Relaxed structures from a DFT study of one H2 molecule in amorphous Ga2O3

They can include metastable forms, forms that only their symmetry keeps from distorting, and reference structures, such as a clean host or a free molecule. Many lattices were held, and may come from another functional. Learned potentials proposed many of the starting structures, and made any amorphous part.

A cell of the film with one added H2 (42 Ga, 2 H and 63 O atoms), relaxed in r2SCAN+rVV10:
107
Lattice="10.7767 0.0736 0.2596 0.0737 10.7479 0.222 0.2595 0.2242 10.6648" pbc="T T T"
Ga 5.093 0.137 0.201
Ga 2.976 7.785 0.246
O 7.613 2.375 0.356
Ga 7.171 6.996 0.486
O 1.899 3.077 0.845
O 5.467 6.401 0.822
O 10.183 9.258 0.893
Ga 10.044 5.46 1.343
Ga 8.259 9.907 1.341
O 5.183 3.552 1.591
O 6.443 10.377 1.714
Ga 8.705 2.368 1.816
O 4.092 0.601 1.944
O 9.992 3.711 1.882
O 2.262 8.079 1.901
O 7.822 8.086 1.879
Ga 0.429 8.394 1.893
O 8.967 0.553 2.128
Ga 5.23 5.268 2.248
Ga 0.925 3.096 2.379
O 10.546 6.772 2.505
Ga 4.31 2.292 2.673
O 5.065 8.218 3.029
Ga 5.12 10.083 3.135
O 3.766 5.713 3.206
O 0.439 1.535 3.253
O 7.869 2.981 3.357
O 6.669 5.752 3.36
Ga 6.818 7.637 3.386
O 0.908 4.574 3.518
Ga 3.284 7.571 3.467
O 2.786 2.832 3.596
O 10.784 9.381 3.667
Ga 9.882 0.281 3.756
O 5.418 2.2 4.217
Ga 2.62 4.628 4.216
Ga 7.854 4.582 4.266
Ga 10.863 6.256 4.307
O 2.772 9.178 4.301
O 9.072 5.844 4.64
O 1.871 6.724 4.556
O 8.297 0.472 4.773
Ga 1.503 1.537 4.839
O 7.624 8.387 4.841
Ga 7.253 2.022 4.936
Ga 0.973 8.953 5.014
O 5.316 10.201 4.976
O 2.939 0.609 5.489
O 0.313 10.736 5.472
Ga 4.64 1.251 5.62
O 10.465 7.647 5.717
O 0.79 2.857 5.837
O 7.685 3.62 5.846
H 0.4 4.824 5.878
Ga 8.698 7.255 5.889
O 4.242 7.488 5.93
O 2.985 4.83 6.007
Ga 3.667 9.409 5.989
Ga 7.15 9.969 5.97
H 0.186 5.443 6.263
O 6.412 0.965 6.412
Ga 2.59 6.689 6.356
O 1.9 8.603 6.659
O 5.662 5.045 6.904
Ga 10.038 0.221 7.025
Ga 5.767 6.952 6.998
O 6.331 8.765 7.123
O 4.398 2.289 7.203
Ga 4.132 4.082 7.223
O 7.686 6.419 7.154
O 8.69 9.797 7.223
Ga 10.771 3.324 7.648
Ga 7.402 4.469 7.592
O 4.092 10.025 7.785
O 9.698 1.799 7.863
O 1.658 6.411 7.94
Ga 5.818 1.553 8.203
O 9.362 4.518 8.219
Ga 0.922 8.167 8.241
O 7.24 2.713 8.514
O 11.035 10.099 8.621
O 1.302 3.572 8.672
O 4.891 7.317 8.676
O 9.901 7.71 8.808
Ga 5.605 9.081 8.818
O 3.773 4.564 8.94
Ga 8.651 9.14 8.932
Ga 2.982 10.216 9.195
Ga 9.716 5.939 9.315
O 6.276 10.748 9.348
Ga 2.096 5.259 9.392
Ga 8.691 1.872 9.47
O 6.505 4.926 9.566
O 7.241 8.321 9.731
O 2.003 8.69 9.684
O 1.897 0.677 9.847
Ga 4.903 5.857 9.795
O 5.066 2.03 10.058
Ga 1.395 2.457 10.128
O 8.809 10.679 10.129
O 0.457 5.712 10.169
Ga 10.919 10.797 10.358
O 10.391 1.87 10.502
Ga 6.262 3.367 10.51
O 4.337 9.538 10.498
O 3.238 6.22 10.68
O 8.754 5.966 10.968

A cell of the film with one added H2 (42 Ga, 2 H and 63 O atoms), relaxed in r2SCAN+rVV10:
107
Lattice="10.7767 0.0736 0.2596 0.0737 10.7479 0.222 0.2595 0.2242 10.6648" pbc="T T T"
Ga 5.085 0.14 0.199
Ga 2.967 7.787 0.247
O 7.628 2.381 0.341
Ga 7.16 7.002 0.491
O 1.912 3.058 0.843
O 5.459 6.403 0.83
O 10.184 9.262 0.895
Ga 10.016 5.474 1.343
Ga 8.258 9.924 1.339
O 5.192 3.552 1.614
O 6.444 10.406 1.722
Ga 8.707 2.368 1.808
O 4.058 0.568 1.915
O 9.983 3.72 1.87
O 2.238 8.072 1.9
O 7.817 8.109 1.871
Ga 0.408 8.388 1.907
O 8.985 0.56 2.126
Ga 5.24 5.278 2.265
Ga 0.914 3.106 2.357
O 10.482 6.781 2.531
Ga 4.291 2.26 2.635
O 5.067 8.228 3.027
Ga 5.125 10.102 3.146
O 3.755 5.736 3.188
O 0.448 1.555 3.254
O 6.743 5.774 3.309
O 7.874 2.973 3.354
Ga 6.824 7.659 3.384
O 0.935 4.594 3.463
Ga 3.277 7.574 3.455
O 2.822 2.838 3.617
O 10.778 9.383 3.682
Ga 9.901 0.294 3.759
O 5.456 1.969 4.113
Ga 2.618 4.636 4.226
Ga 7.868 4.571 4.263
Ga 10.87 6.239 4.315
O 2.759 9.16 4.309
H 5.212 3.919 4.547
O 1.87 6.696 4.566
O 8.306 0.448 4.766
Ga 1.512 1.586 4.845
O 9.129 5.75 4.752
Ga 7.258 1.988 4.917
H 5.208 4.597 4.87
O 7.642 8.349 4.863
Ga 0.965 8.961 5.026
O 5.301 10.128 5.002
O 2.926 0.613 5.489
O 0.322 10.759 5.476
Ga 4.648 1.195 5.612
O 10.48 7.625 5.73
O 0.795 2.968 5.774
O 7.612 3.606 5.831
Ga 8.718 7.218 5.92
O 2.965 4.828 6.029
O 4.229 7.467 5.957
Ga 3.666 9.378 5.995
Ga 7.167 9.941 5.979
O 6.419 0.94 6.407
Ga 2.561 6.678 6.366
O 1.894 8.598 6.666
Ga 10.047 0.235 7.032
O 5.642 5.06 6.973
Ga 5.756 6.96 7.033
O 4.432 2.297 7.167
Ga 4.109 4.079 7.246
O 7.672 6.415 7.175
O 6.341 8.761 7.152
O 8.701 9.811 7.232
Ga 10.792 3.376 7.598
Ga 7.399 4.469 7.586
O 9.737 1.831 7.847
O 4.087 10.025 7.782
O 1.602 6.393 7.932
O 9.394 4.569 8.147
Ga 5.835 1.562 8.195
Ga 0.91 8.171 8.242
O 0.282 10.044 8.359
O 7.267 2.718 8.496
O 1.298 3.579 8.664
O 4.875 7.325 8.704
O 9.889 7.734 8.814
Ga 5.591 9.09 8.837
Ga 8.633 9.152 8.938
O 3.755 4.556 8.962
Ga 2.967 10.212 9.184
Ga 9.723 5.956 9.296
O 6.272 10.758 9.35
Ga 2.079 5.267 9.396
Ga 8.718 1.883 9.452
O 6.497 4.922 9.583
O 7.229 8.338 9.746
O 1.998 8.684 9.679
Ga 4.893 5.851 9.808
O 1.907 0.68 9.853
O 5.079 2.042 10.055
Ga 1.399 2.46 10.115
O 8.816 10.693 10.122
O 0.445 5.721 10.179
Ga 10.93 10.798 10.363
O 10.399 1.872 10.502
Ga 6.27 3.371 10.53
O 4.33 9.539 10.494
O 3.223 6.222 10.684
O 8.744 5.976 10.945

A cell of the film with one added H2 (42 Ga, 2 H and 63 O atoms), relaxed in r2SCAN+rVV10:
107
Lattice="10.7767 0.0736 0.2596 0.0737 10.7479 0.222 0.2595 0.2242 10.6648" pbc="T T T"
Ga 5.067 0.129 0.186
Ga 2.939 7.814 0.241
O 7.688 2.486 0.331
Ga 7.178 7.006 0.486
O 1.926 3.101 0.816
O 5.48 6.405 0.835
O 10.184 9.271 0.89
Ga 10.045 5.491 1.335
Ga 8.264 9.89 1.324
O 5.181 3.588 1.608
O 6.395 10.217 1.643
Ga 8.748 2.402 1.819
O 10.031 3.737 1.844
O 2.239 8.079 1.909
O 7.859 8.064 1.892
Ga 0.407 8.406 1.911
O 4.104 0.615 1.952
O 8.942 0.564 2.111
H 6.549 1.195 2.144
Ga 5.231 5.297 2.279
Ga 0.959 3.126 2.353
H 6.541 1.844 2.508
O 10.501 6.796 2.53
Ga 4.326 2.308 2.699
O 5.056 8.189 3.057
Ga 5.063 10.046 3.126
O 0.417 1.577 3.238
O 3.758 5.707 3.236
O 7.97 3.021 3.41
O 6.691 5.768 3.381
Ga 6.83 7.652 3.393
O 0.92 4.612 3.481
Ga 3.267 7.554 3.478
O 2.768 2.842 3.576
Ga 9.865 0.321 3.746
O 10.772 9.416 3.675
O 5.383 2.335 4.302
Ga 2.597 4.621 4.251
Ga 7.868 4.617 4.311
Ga 10.865 6.263 4.322
O 2.774 9.191 4.283
O 1.861 6.727 4.576
O 9.114 5.829 4.744
O 8.272 0.501 4.759
Ga 1.488 1.594 4.829
O 7.636 8.398 4.852
Ga 7.25 2.064 4.975
Ga 0.967 8.997 5.015
O 5.312 10.244 4.956
O 2.925 0.65 5.478
O 0.305 10.789 5.468
Ga 4.625 1.296 5.65
O 10.482 7.672 5.737
O 0.823 2.992 5.778
O 7.68 3.65 5.882
Ga 8.716 7.287 5.928
O 4.234 7.515 5.928
O 2.989 4.852 6.028
Ga 3.669 9.437 5.969
Ga 7.145 9.995 5.96
O 6.401 0.987 6.42
Ga 2.584 6.712 6.363
O 1.904 8.638 6.648
O 5.665 5.075 6.901
Ga 10.046 0.264 7.036
Ga 5.76 6.981 6.993
O 6.329 8.797 7.121
Ga 4.146 4.105 7.235
O 7.673 6.465 7.177
O 8.69 9.849 7.224
O 4.392 2.306 7.251
Ga 10.797 3.412 7.591
Ga 7.404 4.515 7.609
O 4.083 10.047 7.764
O 9.749 1.864 7.851
O 1.611 6.423 7.917
O 9.407 4.609 8.146
Ga 5.839 1.583 8.223
Ga 0.905 8.2 8.213
O 0.304 10.082 8.347
O 7.271 2.738 8.509
O 1.298 3.611 8.664
O 4.881 7.338 8.669
O 9.885 7.774 8.8
Ga 5.581 9.101 8.812
O 3.776 4.6 8.944
Ga 8.606 9.182 8.926
Ga 2.951 10.23 9.155
Ga 9.749 5.993 9.292
O 6.264 10.758 9.339
Ga 2.095 5.288 9.385
Ga 8.735 1.924 9.461
O 6.504 4.949 9.557
O 7.223 8.346 9.745
O 1.982 8.705 9.665
Ga 4.905 5.889 9.805
O 1.916 0.698 9.851
O 5.116 2.052 10.086
Ga 1.405 2.482 10.109
O 8.819 10.714 10.116
O 0.472 5.777 10.171
Ga 10.936 10.813 10.359
O 10.413 1.881 10.511
Ga 6.289 3.406 10.538
O 4.305 9.557 10.477
O 3.238 6.252 10.679
O 8.767 5.987 10.937

A cell of the film with one added H2 (42 Ga, 2 H and 63 O atoms), relaxed in r2SCAN+rVV10:
107
Lattice="10.7767 0.0736 0.2596 0.0737 10.7479 0.222 0.2595 0.2242 10.6648" pbc="T T T"
Ga 5.084 0.109 0.211
Ga 2.961 7.761 0.258
O 7.561 2.242 0.374
Ga 7.157 7.004 0.509
O 1.874 3.05 0.862
O 5.481 6.355 0.869
O 10.168 9.218 0.907
H 7.535 4.585 1.178
Ga 10.048 5.46 1.322
Ga 8.249 9.869 1.367
O 5.102 3.511 1.613
O 6.427 10.33 1.724
Ga 8.692 2.321 1.817
O 9.951 3.701 1.845
H 7.28 4.248 1.794
O 2.233 8.033 1.913
O 7.797 8.049 1.933
Ga 0.406 8.362 1.919
O 4.074 0.556 1.954
O 8.966 0.513 2.139
Ga 5.207 5.227 2.295
Ga 0.871 3.08 2.372
O 10.495 6.749 2.533
Ga 4.26 2.244 2.695
O 5.034 8.174 3.05
Ga 5.103 10.04 3.145
O 3.724 5.664 3.224
O 0.397 1.53 3.268
O 7.898 2.921 3.404
Ga 6.778 7.593 3.437
O 0.883 4.554 3.497
O 6.598 5.715 3.493
Ga 3.251 7.519 3.479
O 2.753 2.787 3.634
O 10.762 9.358 3.688
Ga 9.862 0.262 3.781
O 5.397 2.153 4.225
Ga 7.826 4.53 4.321
Ga 2.571 4.582 4.254
Ga 10.836 6.211 4.327
O 2.746 9.128 4.311
O 1.847 6.66 4.582
O 9.079 5.75 4.729
O 8.255 0.413 4.766
Ga 1.491 1.55 4.845
O 7.612 8.324 4.886
Ga 7.227 1.967 4.957
Ga 0.949 8.935 5.027
O 5.293 10.154 4.99
O 2.911 0.581 5.499
O 0.295 10.73 5.482
Ga 4.618 1.211 5.636
O 10.458 7.596 5.728
O 0.802 2.928 5.802
O 7.644 3.56 5.883
Ga 8.695 7.195 5.932
O 2.978 4.802 6.034
O 4.222 7.459 5.967
Ga 3.646 9.373 5.998
Ga 7.141 9.924 5.987
O 6.388 0.918 6.428
Ga 2.563 6.656 6.37
O 1.883 8.578 6.662
O 5.661 5.021 6.936
Ga 5.752 6.925 7.029
Ga 10.051 0.21 7.058
O 4.39 2.261 7.215
Ga 4.131 4.055 7.24
O 7.674 6.395 7.212
O 6.327 8.738 7.159
O 8.688 9.807 7.245
Ga 10.788 3.34 7.621
Ga 7.401 4.438 7.616
O 4.067 9.999 7.802
O 9.718 1.805 7.87
O 1.607 6.374 7.937
Ga 5.81 1.526 8.215
O 9.405 4.551 8.156
Ga 0.922 8.169 8.243
O 0.331 10.057 8.371
O 7.246 2.683 8.523
O 1.307 3.546 8.677
O 4.885 7.284 8.709
O 9.9 7.747 8.772
Ga 5.57 9.062 8.841
Ga 8.598 9.125 8.935
O 3.78 4.54 8.958
Ga 2.949 10.208 9.207
Ga 9.776 5.97 9.251
Ga 2.107 5.235 9.393
O 6.274 10.725 9.361
Ga 8.683 1.825 9.47
O 6.507 4.872 9.617
O 1.998 8.66 9.693
Ga 4.913 5.824 9.83
O 7.205 8.319 9.76
O 1.892 0.654 9.912
O 5.037 1.995 10.061
Ga 1.37 2.439 10.137
O 8.818 10.639 10.134
O 0.477 5.703 10.164
Ga 10.911 10.772 10.386
O 10.369 1.848 10.522
O 4.322 9.515 10.507
Ga 6.232 3.312 10.552
O 3.243 6.196 10.696
O 8.819 6.084 10.887

A cell of the film (42 Ga and 63 O atoms), relaxed in r2SCAN+rVV10:
105
Lattice="10.7767 0.0736 0.2596 0.0737 10.7479 0.222 0.2595 0.2242 10.6648" pbc="T T T"
Ga 5.091 0.135 0.2
O 7.629 2.379 0.342
Ga 2.961 7.784 0.254
Ga 7.166 6.986 0.486
O 1.901 3.077 0.827
O 5.469 6.382 0.836
O 10.182 9.255 0.897
Ga 10.035 5.466 1.335
Ga 8.259 9.904 1.337
O 5.194 3.544 1.607
O 6.441 10.373 1.713
Ga 8.707 2.365 1.812
O 4.091 0.594 1.942
O 9.984 3.715 1.866
O 2.242 8.049 1.914
O 7.817 8.083 1.877
Ga 0.412 8.386 1.908
O 8.97 0.55 2.121
Ga 5.237 5.259 2.272
Ga 0.919 3.098 2.353
O 10.486 6.779 2.523
Ga 4.309 2.283 2.679
O 5.062 8.206 3.036
Ga 5.115 10.074 3.134
O 0.425 1.55 3.249
O 3.777 5.692 3.24
O 7.871 2.97 3.357
O 6.701 5.749 3.361
Ga 6.821 7.637 3.39
O 0.921 4.593 3.46
Ga 3.28 7.545 3.48
O 2.78 2.824 3.595
O 10.774 9.383 3.679
Ga 9.878 0.289 3.756
O 5.411 2.186 4.223
Ga 2.594 4.609 4.241
Ga 7.864 4.566 4.275
Ga 10.863 6.241 4.31
O 2.762 9.159 4.301
O 1.866 6.69 4.57
O 9.114 5.771 4.733
O 8.278 0.456 4.756
Ga 1.5 1.579 4.833
Ga 7.241 2.009 4.933
O 7.633 8.356 4.858
Ga 0.964 8.96 5.021
O 5.306 10.189 4.979
O 2.923 0.619 5.488
O 0.31 10.759 5.471
Ga 4.633 1.242 5.633
O 10.477 7.628 5.725
O 0.811 2.972 5.771
O 7.663 3.604 5.846
Ga 8.713 7.229 5.916
O 4.231 7.484 5.941
O 2.985 4.824 6.024
Ga 3.66 9.403 5.986
Ga 7.154 9.959 5.971
O 6.408 0.952 6.415
Ga 2.576 6.679 6.363
O 1.895 8.602 6.659
O 5.664 5.047 6.902
Ga 10.051 0.233 7.037
Ga 5.76 6.953 7.006
O 6.333 8.766 7.135
O 4.407 2.286 7.214
Ga 4.141 4.08 7.23
O 7.678 6.426 7.181
O 8.695 9.82 7.23
Ga 10.797 3.378 7.591
Ga 7.406 4.473 7.583
O 9.744 1.833 7.847
O 4.08 10.022 7.783
O 1.609 6.394 7.924
O 9.402 4.574 8.143
Ga 5.837 1.557 8.207
Ga 0.912 8.172 8.235
O 0.303 10.052 8.356
O 7.27 2.715 8.498
O 1.304 3.576 8.659
O 4.882 7.313 8.681
O 9.889 7.744 8.81
Ga 5.582 9.082 8.822
O 3.77 4.57 8.941
Ga 8.611 9.15 8.93
Ga 2.962 10.211 9.187
Ga 9.731 5.963 9.289
O 6.273 10.744 9.348
Ga 2.089 5.26 9.385
Ga 8.723 1.884 9.452
O 6.5 4.919 9.565
O 7.22 8.326 9.746
O 1.997 8.678 9.681
Ga 4.899 5.854 9.804
O 1.907 0.673 9.869
O 5.086 2.034 10.059
Ga 1.398 2.456 10.11
O 8.819 10.685 10.117
O 0.457 5.727 10.168
Ga 10.924 10.794 10.362
O 10.398 1.868 10.501
Ga 6.274 3.37 10.526
O 4.326 9.536 10.498
O 3.232 6.219 10.68
O 8.755 5.968 10.94

A cell of the film (42 Ga and 63 O atoms), relaxed in r2SCAN+rVV10:
105
Lattice="10.8116 -0.0692 -0.0352 -0.0692 10.5861 -0.1108 -0.0352 -0.1108 10.7491" pbc="T T T"
O 6.147 0.879 0.105
Ga 6.978 2.644 0.247
Ga 0.994 3.128 0.182
Ga 9.808 0.422 0.255
O 4.425 6.52 0.257
O 10.673 9.248 0.263
Ga 2.566 6.419 0.526
O 8.542 1.753 0.844
O 1.415 5.001 0.781
Ga 8.047 5.55 0.986
O 7.887 9.72 0.988
O 4.027 2.176 1.286
O 7.103 7.12 1.271
Ga 4.842 0.383 1.413
Ga 5.288 7.415 1.638
O 1.9 9.851 1.643
O 6.494 3.74 1.742
O 4.743 9.142 1.99
O 0.64 2.975 2.09
O 10.088 0.294 2.228
O 2.699 7.207 2.227
Ga 8.103 8.374 2.279
Ga 0.184 9.33 2.296
Ga 7.969 0.661 2.395
Ga 4.707 3.492 2.388
O 9.848 7.721 2.448
Ga 1.468 4.549 2.587
O 3.298 4.624 2.73
O 8.681 5.05 2.66
O 6.131 0.91 2.792
Ga 2.979 9.055 2.953
Ga 10.373 1.9 3.131
O 5.338 6.35 3.212
Ga 7.476 3.684 3.423
O 8.569 2.177 3.545
O 8.102 9.804 3.561
O 3.659 0.285 3.67
Ga 3.524 6.327 3.7
Ga 9.657 6.3 3.708
O 0.548 5.445 3.865
O 1.129 9.014 3.865
O 5.567 3.571 4.048
O 7.816 7.319 4.155
Ga 5.404 0.294 4.356
O 3.529 8.11 4.5
O 0.523 1.3 4.573
Ga 2.365 1.11 4.742
Ga 6.442 6.163 4.72
O 7.598 4.717 5.089
Ga 7.698 8.993 5.121
O 2.975 2.712 5.213
O 2.882 5.58 5.237
O 5.892 9.415 5.225
O 10.112 6.519 5.546
Ga 4.7 2.986 5.582
Ga 1.06 5.807 5.723
Ga 1.154 9.043 5.662
O 5.727 1.454 5.785
O 10.017 3.093 6.035
Ga 4.578 8.333 5.975
O 2.442 10.391 5.966
O 5.319 6.622 6.107
Ga 10.36 1.283 6.192
Ga 8.519 3.91 6.48
O 10.631 9.946 6.456
O 8.581 0.54 6.593
O 1.533 7.54 6.656
O 8.126 8.386 6.78
Ga 3.622 5.467 6.909
O 4.725 4.016 7.12
Ga 9.242 6.936 7.106
Ga 6.964 1.214 7.158
O 1.644 4.893 7.279
O 0.942 1.724 7.518
O 7.32 3.009 7.609
O 3.919 8.872 7.606
O 8.994 5.237 7.717
Ga 9.264 9.663 7.683
Ga 2.246 0.467 7.777
Ga 1.237 3.395 8.187
O 6.428 -0.035 8.343
O 3.872 1.152 8.328
Ga 2.317 7.901 8.315
O 3.612 6.475 8.439
O 10.016 7.956 8.409
Ga 6.05 4.131 8.462
O 6.494 5.838 8.805
O 1.679 9.657 8.81
Ga 4.646 10.101 8.819
O 8.788 10.379 9.313
O 10.671 3.508 9.43
Ga 9.329 4.706 9.44
Ga 5.197 6.934 9.352
O 2.404 3.078 9.691
O 5.484 3.083 9.846
O 5.65 8.676 9.803
Ga 3.925 2.067 10.048
O 1.573 7.267 9.99
Ga 7.073 9.947 10.013
Ga 10.541 7.558 10.12
O 7.918 4.107 10.432
O 3.661 0.013 10.571
O 9.482 6.14 10.621
Ga 1.698 10.199 10.628
O 0.647 1.145 10.652

A cell of the film with one added H2 (42 Ga, 2 H and 63 O atoms), relaxed in r2SCAN+rVV10:
107
Lattice="10.8116 -0.0692 -0.0352 -0.0692 10.5861 -0.1108 -0.0352 -0.1108 10.7491" pbc="T T T"
O 9.556 6.217 -0.091
O 6.143 0.876 0.095
Ga 9.807 0.432 0.232
Ga 6.971 2.648 0.246
Ga 1.011 3.133 0.171
O 10.658 9.251 0.235
O 4.455 6.491 0.281
Ga 2.598 6.418 0.541
O 8.537 1.754 0.821
O 1.447 4.999 0.772
Ga 8.046 5.526 1.022
O 7.874 9.712 0.989
O 4.026 2.18 1.284
O 7.128 7.122 1.293
Ga 4.839 0.381 1.405
Ga 5.31 7.419 1.648
O 1.895 9.825 1.624
O 6.504 3.763 1.743
O 4.744 9.142 1.988
O 0.657 2.986 2.082
O 10.097 0.31 2.196
O 2.724 7.203 2.241
Ga 8.098 8.389 2.341
Ga 0.179 9.343 2.288
Ga 7.963 0.672 2.375
Ga 4.716 3.488 2.382
O 9.856 7.734 2.437
Ga 1.494 4.558 2.584
O 3.326 4.639 2.728
O 8.678 5.062 2.7
O 6.124 0.911 2.781
Ga 2.979 9.051 2.946
Ga 10.365 1.917 3.102
O 5.383 6.377 3.246
O 8.563 2.199 3.516
Ga 7.455 3.703 3.454
O 8.123 9.852 3.56
O 3.649 0.284 3.657
Ga 3.565 6.333 3.712
Ga 9.669 6.327 3.715
O 0.568 5.459 3.852
O 1.128 9.026 3.859
O 5.564 3.519 4.043
O 7.879 7.407 4.206
Ga 5.398 0.285 4.341
O 0.501 1.292 4.55
O 3.539 8.126 4.507
Ga 2.347 1.112 4.72
Ga 6.502 6.272 4.759
O 7.563 4.743 5.119
O 2.938 2.722 5.187
O 2.909 5.576 5.237
Ga 7.797 9.213 5.232
O 5.929 9.422 5.218
Ga 4.663 2.984 5.572
O 10.13 6.479 5.552
Ga 1.086 5.798 5.712
Ga 1.179 9.037 5.653
O 5.662 1.433 5.793
Ga 4.599 8.367 5.975
O 2.428 10.407 5.956
O 9.927 3.014 6.053
O 5.322 6.65 6.127
Ga 10.324 1.228 6.154
O 8.467 0.389 6.426
O 10.602 9.922 6.434
Ga 8.469 3.897 6.496
O 1.553 7.537 6.638
O 8.15 8.348 6.834
Ga 3.659 5.502 6.903
Ga 6.923 1.163 7.134
O 4.71 4.011 7.108
Ga 9.268 6.897 7.101
O 1.633 4.884 7.267
O 0.913 1.708 7.494
O 7.294 2.95 7.613
O 3.898 8.883 7.594
O 8.969 5.214 7.733
Ga 9.337 9.57 7.742
Ga 2.249 0.483 7.767
Ga 1.225 3.381 8.162
O 6.418 -0.08 8.342
O 3.878 1.154 8.316
Ga 2.303 7.905 8.313
O 3.593 6.478 8.449
O 10.137 7.888 8.391
Ga 6.025 4.1 8.455
O 6.447 5.814 8.782
O 1.665 9.668 8.79
Ga 4.622 10.094 8.822
H 7.776 7.818 9.206
O 8.79 10.407 9.276
O 10.675 3.499 9.426
Ga 5.177 6.93 9.364
Ga 9.336 4.695 9.455
O 2.402 3.068 9.663
O 5.563 8.687 9.835
O 5.472 3.081 9.857
H 7.918 7.717 9.933
Ga 3.917 2.059 10.046
O 1.613 7.298 10.026
Ga 7.061 9.93 10.011
Ga 10.574 7.526 10.15
O 7.911 4.116 10.436
O 3.639 0.036 10.568
O 0.649 1.149 10.642
Ga 1.683 10.195 10.615

A cell of the film with one added H2 (42 Ga, 2 H and 63 O atoms), relaxed in r2SCAN+rVV10:
107
Lattice="10.8116 -0.0692 -0.0352 -0.0692 10.5861 -0.1108 -0.0352 -0.1108 10.7491" pbc="T T T"
O 6.133 0.872 0.106
Ga 6.983 2.646 0.238
Ga 1.036 3.135 0.204
Ga 9.81 0.406 0.253
O 4.446 6.507 0.27
O 10.688 9.246 0.252
Ga 2.588 6.42 0.544
O 8.534 1.727 0.804
O 1.445 5.002 0.807
Ga 8.055 5.56 0.984
O 7.855 9.711 1.037
O 4.023 2.173 1.283
O 7.123 7.134 1.279
Ga 4.834 0.379 1.417
Ga 5.314 7.43 1.633
O 1.894 9.851 1.647
O 6.495 3.749 1.728
O 4.742 9.146 1.994
O 0.681 2.966 2.111
O 10.105 0.309 2.203
O 2.713 7.213 2.24
Ga 0.18 9.337 2.302
Ga 7.958 0.673 2.391
Ga 4.718 3.482 2.385
O 9.856 7.73 2.438
Ga 8.095 8.383 2.361
Ga 1.502 4.547 2.614
O 3.336 4.643 2.727
O 8.681 5.074 2.664
O 6.116 0.913 2.793
Ga 2.972 9.053 2.956
Ga 10.37 1.907 3.13
O 5.378 6.38 3.224
Ga 7.467 3.72 3.418
O 8.562 2.208 3.494
O 8.146 9.863 3.578
O 3.631 0.281 3.66
Ga 3.566 6.342 3.701
Ga 9.664 6.322 3.71
O 0.554 5.447 3.867
O 1.118 9.008 3.878
O 5.579 3.537 4.044
O 7.866 7.414 4.184
Ga 5.373 0.272 4.336
O 3.551 8.13 4.505
O 0.497 1.257 4.569
Ga 2.345 1.118 4.732
Ga 6.495 6.272 4.73
O 2.934 2.747 5.13
O 7.593 4.771 5.078
O 2.896 5.6 5.224
Ga 7.781 9.218 5.229
O 5.919 9.425 5.223
O 10.122 6.511 5.55
Ga 4.654 2.998 5.558
Ga 1.077 5.831 5.713
Ga 1.149 9.06 5.673
O 5.6 1.419 5.786
O 9.907 2.999 5.975
Ga 4.601 8.356 5.981
O 2.414 10.418 5.974
O 5.327 6.639 6.114
Ga 10.329 1.237 6.18
O 8.445 0.376 6.439
Ga 8.459 3.878 6.451
O 10.602 9.951 6.5
O 1.549 7.558 6.649
O 8.111 8.328 6.815
Ga 3.645 5.512 6.889
Ga 6.88 1.158 7.099
O 4.672 4.01 7.109
Ga 9.211 6.868 7.093
O 1.658 4.911 7.261
O 0.943 1.766 7.496
O 7.223 2.967 7.51
O 3.912 8.887 7.602
O 8.98 5.169 7.706
Ga 9.28 9.538 7.738
Ga 2.233 0.491 7.789
Ga 1.307 3.422 8.197
O 3.87 1.15 8.332
Ga 2.319 7.908 8.318
O 6.424 -0.039 8.365
Ga 6.019 4.107 8.425
O 3.616 6.484 8.44
O 10.065 7.858 8.389
H 8.958 1.731 8.652
H 9.6 2.1 8.748
O 6.486 5.806 8.786
O 1.661 9.665 8.803
Ga 4.642 10.094 8.827
O 8.776 10.227 9.348
Ga 9.351 4.712 9.443
Ga 5.203 6.909 9.358
O -0.041 3.68 9.489
O 2.441 3.078 9.702
O 5.5 3.073 9.834
O 5.638 8.655 9.812
O 1.6 7.279 10.009
Ga 3.947 2.05 10.052
Ga 10.562 7.543 10.132
Ga 7.054 9.91 10.059
O 7.949 4.1 10.437
O 3.652 0 10.572
O 0.64 1.156 10.628
O 9.485 6.144 10.622
Ga 1.686 10.195 10.629
